Relaxed structures from a DFT study of these cases:
- an O vacancy with added Se near the interface of amorphous SiO2 on amorphous InGaZnO4 (model 2)
- an O vacancy near the interface of amorphous SiO2 on amorphous InGaZnO4 (model 2)

They can include metastable forms and reference structures, such as a clean host or a free molecule. Learned potentials proposed many of the starting structures, and made any amorphous part.

A periodic cell (Ga20In20O149SeSi35Zn20), relaxed in r2SCAN:
245
Lattice="11 0 0 0 11 0 0 0 26.7144" pbc="T T T"
In 8.402 5.785 0.09
In 10.994 9.026 0.066
Zn 9.023 1.157 0.239
O 6.987 1.456 0.178
O 3.529 9.04 0.164
Zn 10.732 3.511 0.611
O 7.237 3.962 0.558
O 6.701 6.902 0.74
O 6.808 9.485 0.899
Zn 5.903 0.172 1.006
O 9.745 10.541 0.986
Ga 2.545 10.509 1.112
Zn 2.664 7.556 1.251
O 9.728 7.806 1.296
Zn 2.353 2.532 1.732
O 3.955 6.222 1.685
O 4.229 0.041 1.801
O 9.545 2.411 1.792
O 1.434 9.169 1.815
O 1.026 4.066 2.011
O 9.084 5.325 2.095
O 1.627 0.833 2.167
In 8.489 9.229 2.264
Zn 10.569 0.719 2.442
Zn 10.704 6.556 2.353
In 7.895 3.433 2.589
In 5.717 6.645 2.586
O 1.484 6.826 2.938
O 3.514 3.302 2.993
In 2.827 5.228 3.175
O 6.605 1.994 3.359
O 7.465 7.632 3.442
Ga 4.564 10.242 3.465
O 8.937 10.823 3.527
O 6.753 5.061 3.64
Ga 1.622 8.582 3.637
O 3.531 8.733 3.687
O 6.371 10.184 3.74
In 0.052 3.598 3.781
Ga 8.492 5.986 3.832
Zn 4.819 2.37 4.019
O 0.152 1.63 4.24
Zn 1.922 0.831 4.273
Ga 7.367 0.661 4.424
O 9.146 4.079 4.405
O 4.431 6.236 4.414
O 10.062 6.745 4.431
O 3.873 0.602 4.502
O 0.918 10.009 4.617
Zn 10.081 0.083 5.14
O 1.531 4.643 5.059
Zn 6.888 8.67 5.095
Ga 5.732 5.129 5.321
Ga 3.709 7.694 5.439
O 1.791 7.768 5.536
O 8.637 1.355 5.638
O 4.577 3.625 5.591
O 5.026 8.995 5.925
O 8.335 9.554 6.042
Ga 2.762 3.602 6.081
In 0.246 6.33 6.118
O 6.645 6.737 6.116
O 6.187 0.95 6.23
O 2.33 1.795 6.216
In 9.03 3.268 6.406
O 7.037 4.233 6.409
In 4.33 0.034 6.514
Ga 1.096 9.484 6.458
O 10.98 10.971 6.925
O 3.966 6.664 7.034
O 9.541 5.34 7.144
Zn 7.881 0.418 7.273
Zn 6.145 2.682 7.257
Ga 7.723 5.813 7.322
O 2.701 9.863 7.254
Ga 0.873 1.507 7.367
O 10.885 3.054 7.402
O 10.884 8.316 7.435
Zn 5.548 7.75 7.465
Ga 9.072 8.84 7.523
O 2.793 4.078 7.845
O 8.041 2.304 8.109
O 1.076 6.105 8.192
Ga 2.958 5.891 8.332
O 8.193 7.448 8.369
O 4.415 0.608 8.585
Zn 0.003 4.514 8.697
O 8.431 10.159 8.715
Zn 3.368 2.477 8.812
O 1.674 1.44 9.021
O 5.404 3.032 8.998
O 5.42 8.789 8.989
O 7.156 5.284 9.057
Ga 0.67 7.826 9.233
In 3.516 9.727 9.182
O 2.582 7.774 9.598
Ga 8.605 2.716 9.787
O 4.037 5.653 9.844
Ga 8.718 6.17 9.819
Ga 5.61 4.64 9.861
Zn 9.942 10.596 9.915
O 0.6 9.596 10.009
O 9.98 1.535 10.088
In 7.128 8.937 10.13
O 9.479 4.396 10.17
O 10.327 7.088 10.234
Ga 0.717 2.038 10.441
In 5.205 1.278 10.496
O 3.626 2.618 10.801
O 1.056 3.857 10.79
O 7.377 2.102 11.063
Ga 3.593 7.098 11.13
O 3.531 10.644 11.085
O 7.863 7.139 11.151
O 6.163 10.522 11.25
O 8.837 9.748 11.397
Ga 2.795 4.005 11.579
O 5.839 4.711 11.687
O 5.25 7.803 11.724
In 1.587 10.143 11.794
O 0.857 1.106 11.984
Zn 10.67 4.66 11.99
O 2.861 5.764 12.246
In 9.633 7.955 12.249
In 7.749 0.361 12.304
O 2.738 8.383 12.387
Zn 6.705 3.245 12.593
In 4.575 9.605 12.633
In 6.58 6.442 12.695
O 10.765 6.319 12.88
O 5.949 1.581 13.189
O 2.764 3.434 13.347
Zn 1.423 7.157 13.26
O 0.278 9.079 13.326
O 10.579 3.356 13.651
In 1.299 1.941 13.807
O 8.095 7.612 13.758
O 2.108 10.84 13.903
O 8.481 0.092 14.114
Se 7.609 4.522 14.32
In 3.412 5.132 14.284
O 5.107 6.421 14.338
O 5.399 10.373 14.316
Si 5.525 0.949 14.642
Si 0.942 9.948 14.574
Si 9.653 3.711 14.934
O 2.161 6.59 15.113
O 10.864 0 15.174
O 4.111 1.56 15.175
Si 8.184 7.813 15.366
Si 9.297 10.569 15.366
O 9.271 8.973 15.578
O 9.103 2.426 15.742
O 1.676 2.582 15.681
Si 5.267 7.309 15.716
O 6.572 1.415 15.808
O 6.647 8.105 15.821
O 4.022 8.337 15.777
O 1.446 9 15.769
O 10.31 4.708 16.044
Si 3.189 2.456 16.13
Si 2.506 7.846 16.106
O 3.944 3.997 16.151
O 8.674 6.65 16.356
Si 7.985 1.578 16.575
O 8.691 0.143 16.748
O 5.091 6.241 16.922
Si 9.551 5.594 17.185
Si 4.733 4.756 17.411
O 3.164 1.95 17.65
O 2.449 7.539 17.679
O 6.051 3.982 17.832
O 7.811 2.174 18.062
O 8.569 4.693 18.089
O 10.559 6.322 18.216
O 0.742 0.791 18.417
Si 7.449 3.652 18.577
O 3.717 4.788 18.644
Si 2.023 1.778 18.777
Si 2.581 7.924 19.243
O 1.405 3.194 19.254
O 9.899 9.763 19.305
O 3.008 9.457 19.506
Si 10.862 0.061 19.587
Si 10.876 6.585 19.792
O 1.168 7.54 19.91
O 2.91 1.094 19.951
O 3.698 7.029 19.972
Si 3.841 5.438 20.13
O 7.325 3.703 20.181
O 9.918 1.144 20.364
O 0.134 5.145 20.515
O 9.71 7.441 20.536
Si 2.575 10.632 20.544
Si 1.279 3.998 20.657
O 5.292 5.226 20.739
Si 9.308 9.006 20.659
O 0.977 10.55 20.659
O 2.677 4.748 21.006
O 7.712 9.076 21
Si 6.487 4.382 21.39
Si 9.399 0.616 21.819
O 1.02 2.874 21.794
O 7.777 0.562 21.938
O 9.836 10.009 21.88
O 3.209 10.541 21.996
O 5.815 3.219 22.281
O 7.372 5.395 22.252
O 5.656 9.895 22.347
Si 7.247 10.034 22.256
O 10.052 1.555 22.953
Si 4.402 10.614 23.056
Si 0.487 2.279 23.192
O 9.645 4.991 23.407
O 8.778 7.392 23.362
O 4.879 1.089 23.488
Si 8.265 5.851 23.519
Si 5.291 2.628 23.665
O 7.849 9.736 23.742
O 1.394 1.217 24.039
O 3.937 3.369 24.22
O 0.506 3.491 24.246
O 0.952 6.016 24.295
Si 8.868 8.645 24.388
O 3.856 9.883 24.377
Si 10.795 4.9 24.511
O 6.456 2.845 24.783
O 3.236 7.321 24.838
O 10.316 9.128 24.837
O 7.564 5.606 24.925
Si 2.057 6.369 25.421
Si 4.002 8.646 25.39
O 5.59 8.335 25.452
Si 1.207 1.259 25.665
Si 3.454 3.521 25.753
O 8.165 8.156 25.798
O 2.733 4.95 25.958
O 10.241 4.913 26.057
O 10.787 1.829 26.197
O 2.38 2.349 26.279
O 1.534 10.799 26.27
Si 6.365 2.916 26.403
O 1.299 7.151 26.614
Si 6.741 8.25 26.551
O 4.756 3.178 26.703

A periodic cell (Ga20In20O149SeSi35Zn20), relaxed in r2SCAN:
245
Lattice="11 0 0 0 11 0 0 0 26.7144" pbc="T T T"
O 4.773 3.157 0.015
In 0.02 9.008 0.045
O 3.515 9.033 0.116
Zn 9.053 1.138 0.242
O 7.034 1.49 0.217
In 8.481 5.867 0.166
Zn 10.751 3.494 0.606
O 7.238 4.012 0.612
O 6.703 6.947 0.745
O 6.801 9.518 0.915
O 9.767 10.508 0.985
Zn 5.941 0.229 1.059
Ga 2.56 10.488 1.09
Zn 2.688 7.541 1.232
O 9.729 7.744 1.24
Zn 2.369 2.502 1.725
O 3.972 6.206 1.685
O 4.243 0.011 1.787
O 9.576 2.395 1.804
O 1.455 9.142 1.806
O 1.052 4.038 2.004
O 9.129 5.307 2.123
O 1.643 0.803 2.152
In 8.495 9.191 2.239
Zn 10.588 0.68 2.434
Zn 10.727 6.554 2.367
In 7.91 3.411 2.588
In 5.733 6.627 2.586
O 1.507 6.808 2.933
O 3.535 3.273 2.981
In 2.837 5.198 3.156
O 6.612 1.937 3.302
O 7.491 7.608 3.44
Ga 4.577 10.205 3.444
O 8.946 10.77 3.516
O 6.767 5.042 3.643
Ga 1.662 8.557 3.632
O 3.564 8.693 3.687
In 0.052 3.557 3.757
Ga 8.512 5.964 3.846
O 6.375 10.138 3.751
Zn 4.84 2.329 3.994
O 0.165 1.59 4.22
Zn 1.937 0.793 4.257
Ga 7.372 0.623 4.399
O 9.153 4.062 4.39
O 4.435 6.202 4.428
O 10.082 6.754 4.415
O 3.886 0.565 4.48
O 0.943 9.974 4.612
O 1.549 4.61 5.017
Zn 10.088 0.061 5.118
Zn 6.904 8.64 5.106
Ga 5.743 5.106 5.318
O 1.823 7.742 5.541
Ga 3.734 7.651 5.47
O 8.64 1.343 5.586
O 4.605 3.579 5.565
Ga 2.776 3.554 6.023
O 5.035 8.955 5.956
In 0.273 6.306 6.081
O 6.658 6.74 6.099
O 8.328 9.561 6.072
O 6.192 0.923 6.19
O 2.334 1.751 6.188
In 9.014 3.248 6.378
O 7.04 4.232 6.423
Ga 1.11 9.46 6.456
In 4.342 10.989 6.486
O 10.97 10.94 6.899
O 9.533 5.343 7.059
O 4.004 6.628 7.09
Zn 7.888 0.39 7.237
Zn 6.142 2.651 7.212
Ga 0.852 1.491 7.326
O 10.895 3.051 7.291
Ga 7.731 5.824 7.306
O 2.704 9.844 7.261
Zn 5.58 7.724 7.511
O 10.912 8.309 7.463
Ga 9.118 8.866 7.537
O 2.828 4.021 7.782
O 8.054 2.242 8.067
O 1.097 6.079 8.127
Ga 2.947 5.808 8.317
O 8.245 7.464 8.36
O 4.43 0.589 8.54
Zn 10.929 4.523 8.584
Zn 3.35 2.391 8.717
O 8.46 10.166 8.745
O 1.618 1.419 8.987
O 5.469 3.027 8.962
O 6.969 5.491 9.031
O 5.435 8.791 9.023
In 3.514 9.717 9.183
Ga 0.659 7.777 9.252
O 2.578 7.756 9.614
Ga 8.583 2.66 9.76
Ga 8.625 6.204 9.807
O 9.353 4.398 9.905
Ga 5.577 4.611 9.859
O 3.867 5.47 9.953
Zn 9.95 10.633 9.965
O 10.002 1.56 10.133
In 7.149 9.012 10.141
O 0.515 9.504 10.108
O 10.387 6.827 10.197
In 5.223 1.296 10.429
Ga 0.745 2.118 10.432
O 1.045 3.981 10.62
O 3.606 2.606 10.652
O 7.325 2.015 11.001
O 3.501 10.66 11.056
Ga 3.488 7.135 11.189
O 7.885 7.226 11.195
Ga 2.856 4.146 11.313
O 6.146 10.537 11.302
Zn 10.738 5.187 11.51
O 8.815 9.814 11.467
O 5.859 4.692 11.69
O 5.18 7.734 11.759
In 1.536 10.235 11.838
O 1.018 1.234 11.972
O 2.685 5.848 12.247
In 7.723 0.386 12.425
In 9.541 8.087 12.445
O 2.697 8.502 12.426
Zn 6.827 3.261 12.558
In 4.568 9.601 12.571
In 6.574 6.411 12.706
O 10.814 6.541 12.859
O 2.963 3.447 13.022
Se 8.732 4.47 13.213
O 6.118 1.672 13.341
Zn 1.429 7.328 13.356
O 0.191 9.255 13.394
In 1.696 2.05 13.814
O 8.009 7.569 13.924
O 1.979 10.981 14.055
In 3.234 5.087 14.24
O 5.14 6.187 14.344
O 5.332 10.39 14.251
O 8.401 10.97 14.254
O 10.828 2.567 14.419
Si 5.469 0.935 14.649
Si 0.83 10.051 14.699
O 4.011 1.608 15.002
Si 9.756 3.502 15.077
O 2.081 6.613 15.12
O 2.441 3.629 15.531
O 10.722 10.877 15.498
Si 8.087 7.691 15.555
Si 9.14 10.56 15.599
Si 5.145 7.115 15.71
O 4.005 8.257 15.657
O 8.482 2.799 15.796
O 1.456 9.023 15.759
O 8.965 8.978 15.928
O 6.332 1.218 15.986
O 6.542 7.805 16.031
O 10.403 4.588 16.105
Si 2.487 7.854 16.101
Si 3.514 2.627 16.168
O 8.681 6.441 16.388
O 4.826 3.456 16.633
Si 7.694 1.699 16.697
O 4.636 6.08 16.843
O 8.616 0.393 16.889
Si 9.683 5.5 17.24
O 2.738 1.785 17.28
Si 4.977 4.718 17.621
O 2.446 7.64 17.689
O 7.397 2.358 18.143
O 6.475 4.836 18.15
O 10.653 6.388 18.186
O 8.979 4.495 18.295
O 0.576 0.76 18.374
Si 1.884 1.721 18.628
Si 7.594 3.838 18.759
O 3.929 4.496 18.813
O 1.377 3.153 19.192
Si 2.619 7.876 19.273
O 9.868 9.707 19.328
Si 10.807 0.02 19.594
O 3.093 9.373 19.649
O 2.901 1.035 19.689
Si 10.913 6.566 19.79
O 3.725 6.882 19.878
O 1.218 7.496 19.97
Si 3.861 5.318 20.213
O 9.871 1.104 20.375
O 7.439 3.795 20.357
O 0.118 5.098 20.472
O 9.732 7.396 20.548
Si 2.598 10.665 20.493
Si 1.242 3.931 20.613
O 0.997 10.561 20.614
Si 9.3 8.95 20.686
O 2.623 4.68 21.018
O 5.24 5.191 20.986
O 7.704 9.011 21.026
Si 6.502 4.38 21.539
O 0.969 2.795 21.74
Si 9.369 0.575 21.831
O 7.748 0.519 21.917
O 9.836 9.974 21.889
O 3.249 10.817 21.942
Si 7.21 9.999 22.246
O 5.897 3.114 22.337
O 5.615 9.874 22.308
O 7.308 5.431 22.422
O 10.023 1.513 22.966
Si 4.395 10.633 23.044
Si 0.465 2.239 23.168
O 9.643 5.001 23.435
O 8.81 7.413 23.405
O 4.978 1.016 23.645
Si 8.287 5.884 23.609
Si 5.354 2.577 23.734
O 7.815 9.738 23.735
O 1.384 1.192 24.022
O 3.98 3.321 24.237
O 0.501 3.466 24.203
O 0.982 5.982 24.287
O 3.768 9.797 24.264
Si 8.865 8.689 24.401
Si 10.813 4.878 24.513
O 6.51 2.885 24.836
O 3.284 7.257 24.841
O 10.312 9.191 24.835
O 7.627 5.663 25.035
Si 3.996 8.629 25.346
Si 2.084 6.33 25.416
O 5.597 8.395 25.433
Si 1.213 1.237 25.649
Si 3.478 3.485 25.762
O 8.165 8.236 25.818
O 2.745 4.907 25.963
O 10.282 4.896 26.065
O 10.798 1.814 26.19
O 2.398 2.311 26.267
O 1.534 10.777 26.257
Si 6.398 2.95 26.452
O 1.323 7.132 26.596
Si 6.731 8.293 26.552

A periodic cell (Ga20In20O149SeSi35Zn20), relaxed in r2SCAN:
245
Lattice="11 0 0 0 11 0 0 0 26.7144" pbc="T T T"
O 6.984 1.424 0.132
In 8.377 5.773 0.059
In 0.014 9.007 0.061
Zn 9.019 1.125 0.216
O 3.545 9.027 0.188
O 7.244 3.933 0.511
Zn 10.698 3.501 0.622
O 6.681 6.888 0.729
O 6.824 9.477 0.894
Zn 5.912 0.166 1.021
O 9.755 10.515 0.958
Ga 2.554 10.505 1.118
Zn 2.676 7.545 1.268
O 9.752 7.776 1.278
Zn 2.334 2.542 1.712
O 3.959 6.198 1.683
O 4.233 0.038 1.809
O 9.514 2.372 1.765
O 1.436 9.169 1.819
O 0.989 4.057 2.025
O 9.053 5.309 2.056
O 1.621 0.835 2.152
In 8.514 9.184 2.241
Zn 10.722 6.499 2.313
Zn 10.565 0.706 2.42
In 7.879 3.421 2.551
In 5.712 6.633 2.588
O 3.524 3.296 2.948
O 1.494 6.814 2.923
In 2.837 5.216 3.187
O 6.585 1.964 3.305
O 7.463 7.614 3.432
Ga 4.555 10.237 3.479
O 8.949 10.788 3.488
O 6.741 5.042 3.639
Ga 1.62 8.568 3.635
O 3.53 8.726 3.682
O 6.362 10.162 3.736
In 0.062 3.579 3.825
Ga 8.487 5.965 3.8
Zn 4.808 2.358 4.003
Zn 1.913 0.806 4.249
O 0.144 1.599 4.236
Ga 7.379 0.629 4.337
O 9.12 4.049 4.347
O 4.429 6.239 4.413
O 10.076 6.714 4.358
O 3.855 0.599 4.499
O 0.906 9.996 4.62
O 1.552 4.63 5.047
Zn 10.064 0.049 5.134
Zn 6.868 8.646 5.094
Ga 5.714 5.12 5.324
Ga 3.716 7.697 5.446
O 1.799 7.763 5.515
O 8.587 1.307 5.584
O 4.548 3.623 5.553
O 5.019 9.001 5.937
O 8.341 9.519 6.009
Ga 2.76 3.577 6.095
In 0.246 6.349 6.059
O 6.627 6.723 6.121
O 2.349 1.759 6.249
O 6.13 0.955 6.285
In 8.94 3.238 6.326
O 6.987 4.208 6.438
In 4.269 0.075 6.546
Ga 1.094 9.482 6.461
O 10.963 10.963 6.936
O 9.509 5.35 7.01
O 3.965 6.661 7.04
Zn 7.825 0.363 7.23
O 10.864 3.071 7.154
Ga 0.829 1.53 7.325
Zn 6.112 2.653 7.336
Ga 7.696 5.794 7.336
O 2.696 9.834 7.265
O 10.888 8.296 7.399
Zn 5.541 7.753 7.481
Ga 9.071 8.796 7.491
O 2.787 4.049 7.855
O 8.054 2.243 8.061
O 1.083 6.093 8.14
Ga 2.962 5.86 8.325
Zn 10.886 4.534 8.446
O 8.223 7.405 8.353
O 4.315 0.615 8.656
O 8.469 10.143 8.672
Zn 3.293 2.44 8.882
O 1.452 1.613 9.046
O 5.461 8.787 9.019
O 5.343 3.005 9.055
O 7.114 5.282 9.078
Ga 0.717 7.785 9.207
In 3.539 9.694 9.201
O 2.622 7.751 9.63
Ga 8.541 2.732 9.735
Zn 10.08 10.546 9.748
O 4.019 5.644 9.843
Ga 8.77 6.128 9.805
O 9.506 4.346 9.855
Ga 5.58 4.619 9.889
O 0.747 9.596 9.9
In 7.19 8.925 10.146
O 10.377 7.073 10.213
O 9.799 1.46 10.34
Ga 0.567 2.083 10.558
In 5.156 1.264 10.655
O 3.484 2.568 10.858
O 7.276 2.1 10.978
O 7.923 7.132 11.107
O 3.659 10.601 11.145
O 0.943 3.773 11.231
Ga 3.678 7.076 11.152
O 9.035 9.671 11.27
O 6.35 10.529 11.344
Ga 2.774 4.005 11.668
O 5.668 4.676 11.725
O 5.339 7.743 11.794
In 1.68 10.044 11.76
O 0.88 0.949 11.943
In 8.172 0.441 12
In 9.712 7.905 12.218
O 2.922 5.761 12.296
O 2.868 8.383 12.426
Zn 10.575 4.581 12.477
Zn 6.674 3.22 12.573
In 6.721 6.307 12.655
In 4.786 9.595 12.678
O 10.91 6.399 12.943
O 5.546 1.788 13.098
Zn 1.549 7.194 13.308
O 0.394 9.124 13.333
O 2.962 3.437 13.477
Se 8.355 4.433 13.542
In 1.66 1.854 13.603
O 8.127 7.637 13.71
O 8.621 0.094 13.916
O 0.068 3.226 13.962
O 2.22 10.879 13.962
In 3.611 5.195 14.261
O 5.382 6.274 14.448
O 5.412 10.537 14.377
Si 5.469 1.132 14.581
Si 1.03 9.976 14.594
O 2.335 6.608 15.132
Si 9.32 10.543 15.233
O 10.91 10.964 15.223
O 4.047 1.64 15.331
Si 8.366 7.709 15.303
O 6.713 1.728 15.521
O 9.35 8.955 15.522
Si 10.848 3.183 15.557
O 1.642 9.034 15.75
O 1.46 2.534 15.844
Si 5.456 7.216 15.794
O 4.244 8.293 15.752
O 9.467 2.398 15.895
O 9.076 6.463 16.037
O 6.887 7.896 15.979
Si 2.699 7.878 16.095
Si 3.074 2.522 16.243
O 3.755 4.063 16.253
Si 8.085 1.654 16.421
O 8.556 0.123 16.538
O 10.781 4.528 16.451
O 5.111 6.209 17.017
Si 9.682 5.503 17.17
Si 4.656 4.751 17.488
O 3.061 1.99 17.74
O 2.607 7.596 17.676
O 5.945 3.884 17.816
O 7.815 2.181 17.929
O 8.472 4.704 17.884
O 10.436 6.35 18.317
O 0.674 0.87 18.498
Si 7.411 3.641 18.47
O 3.673 4.82 18.74
Si 1.959 1.827 18.902
Si 2.616 7.965 19.246
O 1.376 3.265 19.341
O 9.833 9.82 19.354
O 3.014 9.506 19.523
Si 10.81 0.099 19.655
Si 10.868 6.646 19.845
O 1.168 7.594 19.836
O 2.853 1.129 20.053
O 7.325 3.728 20.08
O 3.681 7.072 20.056
Si 3.838 5.482 20.216
O 9.886 1.188 20.445
O 0.156 5.23 20.601
O 9.744 7.51 20.631
Si 2.541 10.635 20.591
Si 9.286 9.054 20.72
O 0.943 10.539 20.679
Si 1.275 4.066 20.751
O 5.314 5.263 20.756
O 2.69 4.782 21.111
O 7.691 9.102 21.05
Si 6.521 4.378 21.338
O 0.986 2.916 21.848
Si 9.359 0.656 21.896
O 9.813 10.056 21.939
O 7.739 0.583 22.014
O 3.169 10.497 22.039
O 5.843 3.215 22.23
O 7.448 5.357 22.193
Si 7.22 10.044 22.314
O 5.631 9.887 22.39
O 10.015 1.601 23.023
Si 4.375 10.62 23.081
Si 0.467 2.302 23.242
O 4.845 1.114 23.435
O 9.681 4.997 23.412
O 8.764 7.387 23.353
Si 8.284 5.833 23.493
Si 5.298 2.641 23.619
O 7.835 9.727 23.787
O 1.382 1.215 24.041
O 3.953 3.394 24.186
O 0.528 3.504 24.303
O 0.97 6.029 24.297
Si 8.864 8.622 24.399
O 3.856 9.928 24.431
Si 10.812 4.918 24.535
O 6.467 2.822 24.736
O 3.247 7.344 24.828
O 10.315 9.098 24.836
O 7.556 5.573 24.881
Si 2.083 6.377 25.418
O 5.597 8.347 25.444
Si 4.01 8.659 25.407
Si 1.218 1.253 25.672
Si 3.468 3.522 25.725
O 8.165 8.109 25.802
O 2.762 4.956 25.941
O 10.243 4.932 26.071
O 10.797 1.816 26.205
O 2.392 2.353 26.259
O 1.555 10.791 26.266
Si 6.374 2.887 26.358
O 1.323 7.149 26.615
Si 6.738 8.242 26.552
O 4.771 3.159 26.662

A periodic cell (Ga20In20O149SeSi35Zn20, charge +1, net moment 1 μB), relaxed in r2SCAN:
245
Lattice="11 0 0 0 11 0 0 0 26.7144" pbc="T T T"
In 8.406 5.797 0.088
In 10.993 9.029 0.062
Zn 9.022 1.165 0.237
O 6.99 1.466 0.18
O 3.535 9.042 0.17
Zn 10.735 3.517 0.601
O 7.24 3.971 0.557
O 6.699 6.906 0.741
O 6.798 9.488 0.896
Zn 5.892 0.173 0.973
O 9.74 10.546 0.984
Ga 2.543 10.512 1.106
Zn 2.662 7.561 1.247
O 9.725 7.808 1.291
Zn 2.356 2.536 1.722
O 3.945 6.222 1.688
O 4.224 0.057 1.789
O 9.557 2.423 1.806
O 1.431 9.173 1.813
O 1.029 4.077 2.003
O 9.082 5.333 2.098
O 1.619 0.838 2.164
Zn 10.701 6.559 2.342
In 8.483 9.23 2.251
Zn 10.568 0.715 2.433
In 7.891 3.443 2.579
In 5.707 6.651 2.578
O 3.482 3.296 3.026
O 1.47 6.831 2.95
In 2.809 5.23 3.167
O 6.601 2.006 3.355
O 7.452 7.64 3.44
Ga 4.554 10.248 3.446
O 8.931 10.816 3.526
O 6.744 5.069 3.635
Ga 1.614 8.59 3.628
O 3.523 8.739 3.687
O 6.356 10.187 3.739
In 0.032 3.59 3.751
Ga 8.483 5.998 3.823
Zn 4.818 2.373 4.01
Zn 1.915 0.832 4.25
O 0.15 1.633 4.252
Ga 7.362 0.661 4.398
O 9.142 4.09 4.405
O 4.415 6.235 4.42
O 10.04 6.768 4.437
O 3.856 0.608 4.483
O 0.909 10.011 4.615
Zn 10.077 0.095 5.129
O 1.51 4.639 5.064
Zn 6.869 8.68 5.083
Ga 5.726 5.136 5.308
Ga 3.697 7.697 5.435
O 1.78 7.773 5.545
O 8.618 1.352 5.627
O 4.581 3.621 5.607
O 5.006 9 5.929
Ga 2.753 3.598 6.066
In 0.243 6.324 6.089
O 6.634 6.747 6.116
O 8.287 9.574 6.069
O 6.16 0.956 6.218
O 2.334 1.79 6.239
In 9.012 3.258 6.387
O 7.038 4.247 6.399
Ga 1.079 9.479 6.45
In 4.3 0.043 6.487
O 10.955 10.96 6.923
O 3.95 6.679 7.05
Zn 7.843 0.41 7.249
Zn 6.108 2.697 7.198
O 9.539 5.335 7.152
Ga 7.72 5.82 7.307
O 2.676 9.877 7.255
Ga 0.857 1.492 7.36
O 10.849 3.025 7.413
O 10.861 8.314 7.437
Zn 5.542 7.761 7.455
Ga 9.056 8.852 7.525
O 2.77 4.079 7.836
O 8.014 2.295 8.101
O 1.057 6.109 8.197
Ga 2.937 5.883 8.322
O 8.191 7.45 8.371
O 4.392 0.622 8.562
Zn 10.948 4.53 8.634
O 8.397 10.163 8.735
Zn 3.32 2.47 8.79
O 1.638 1.425 9.03
O 5.391 3.059 8.955
O 7.136 5.297 9.049
O 5.406 8.797 8.984
Ga 0.629 7.816 9.216
In 3.509 9.733 9.162
O 2.537 7.8 9.612
Ga 8.59 2.726 9.762
Ga 5.583 4.657 9.825
Ga 8.685 6.179 9.81
O 4.005 5.66 9.86
Zn 9.883 10.604 9.939
O 0.504 9.57 10.014
O 9.935 1.534 10.142
In 7.098 8.98 10.123
O 9.461 4.402 10.171
O 10.309 7.057 10.258
In 5.24 1.327 10.393
Ga 0.684 2.028 10.446
O 3.654 2.633 10.773
O 1.06 3.833 10.816
O 7.35 2.146 11.058
Ga 3.519 7.123 11.129
O 7.823 7.162 11.148
O 3.467 10.64 11.061
O 6.117 10.59 11.243
O 8.772 9.726 11.456
Ga 2.805 4 11.561
O 5.868 4.747 11.67
O 5.172 7.892 11.698
In 1.534 10.112 11.75
Zn 10.693 4.686 11.936
O 0.844 1.083 11.985
In 9.626 7.919 12.228
In 7.703 0.391 12.311
O 2.855 5.753 12.262
O 2.695 8.374 12.411
Zn 6.74 3.309 12.561
In 6.438 6.523 12.599
In 4.483 9.687 12.643
O 10.751 6.294 12.905
O 6.039 1.705 13.298
O 2.831 3.384 13.319
Zn 1.413 7.129 13.286
O 0.26 9.065 13.302
O 10.648 3.349 13.705
In 1.365 1.905 13.78
O 8.11 7.2 13.791
O 2.143 10.794 13.88
O 8.566 0.31 14.079
In 3.389 5.076 14.299
O 5.136 6.328 14.322
O 5.492 10.418 14.252
Se 7.697 4.497 14.437
Si 0.963 9.911 14.545
Si 5.573 0.976 14.686
Si 9.798 3.682 15.022
O 2.163 6.535 15.133
O 4.129 1.51 15.212
O 10.893 10.955 15.167
Si 8.186 7.718 15.344
O 9.165 8.981 15.287
Si 9.306 10.589 15.278
O 1.706 2.577 15.654
Si 5.275 7.245 15.689
O 4.038 8.28 15.72
O 1.456 8.947 15.729
O 9.1 2.462 15.808
O 6.655 8.05 15.758
O 6.593 1.407 15.888
Si 3.204 2.429 16.149
O 10.389 4.728 16.105
Si 2.522 7.809 16.103
O 3.984 3.956 16.152
O 8.765 6.703 16.433
Si 8.02 1.536 16.633
O 8.73 0.094 16.704
O 5.128 6.195 16.906
Si 9.603 5.597 17.253
Si 4.771 4.713 17.419
O 3.152 1.942 17.667
O 2.483 7.554 17.679
O 6.095 3.935 17.827
O 7.869 2.127 18.119
O 8.591 4.663 18.079
O 10.598 6.308 18.288
O 0.737 0.802 18.431
Si 7.486 3.618 18.605
O 3.749 4.765 18.64
Si 2.018 1.782 18.805
O 1.413 3.208 19.273
Si 2.62 7.93 19.251
O 9.896 9.766 19.32
O 3.046 9.463 19.512
Si 10.868 0.059 19.604
Si 10.921 6.596 19.861
O 3.74 7.019 19.95
O 1.215 7.548 19.933
O 2.909 1.097 19.972
Si 3.877 5.43 20.124
O 7.364 3.691 20.201
O 9.936 1.15 20.381
O 0.175 5.158 20.58
O 9.752 7.457 20.584
Si 2.588 10.627 20.556
Si 1.313 4 20.688
O 5.338 5.223 20.703
Si 9.323 9.016 20.688
O 0.991 10.525 20.652
O 2.722 4.743 21.011
O 7.726 9.078 21.017
Si 6.51 4.382 21.399
Si 9.405 0.629 21.835
O 1.056 2.87 21.813
O 7.784 0.57 21.942
O 9.851 10.025 21.899
O 3.211 10.536 22.01
O 5.814 3.232 22.283
O 7.385 5.405 22.253
Si 7.25 10.042 22.267
O 5.659 9.901 22.35
O 10.056 1.577 22.963
Si 4.408 10.62 23.065
Si 0.497 2.287 23.206
O 9.65 4.997 23.411
O 8.782 7.402 23.367
O 4.884 1.098 23.484
Si 8.272 5.861 23.524
Si 5.291 2.637 23.667
O 7.851 9.748 23.752
O 1.398 1.22 24.049
O 3.934 3.373 24.223
O 0.514 3.5 24.256
O 0.954 6.026 24.293
Si 8.87 8.654 24.394
O 3.865 9.899 24.392
Si 10.799 4.909 24.514
O 6.456 2.855 24.783
O 3.232 7.332 24.838
O 10.317 9.139 24.838
O 7.565 5.613 24.926
Si 2.058 6.377 25.421
O 5.59 8.332 25.447
Si 4.004 8.651 25.392
Si 1.209 1.263 25.672
Si 3.454 3.529 25.755
O 8.166 8.162 25.803
O 2.733 4.957 25.96
O 10.243 4.925 26.06
O 10.787 1.832 26.204
O 2.381 2.354 26.287
O 1.531 10.8 26.272
Si 6.366 2.926 26.402
Si 6.738 8.251 26.547
O 1.297 7.155 26.616
O 4.757 3.186 26.707
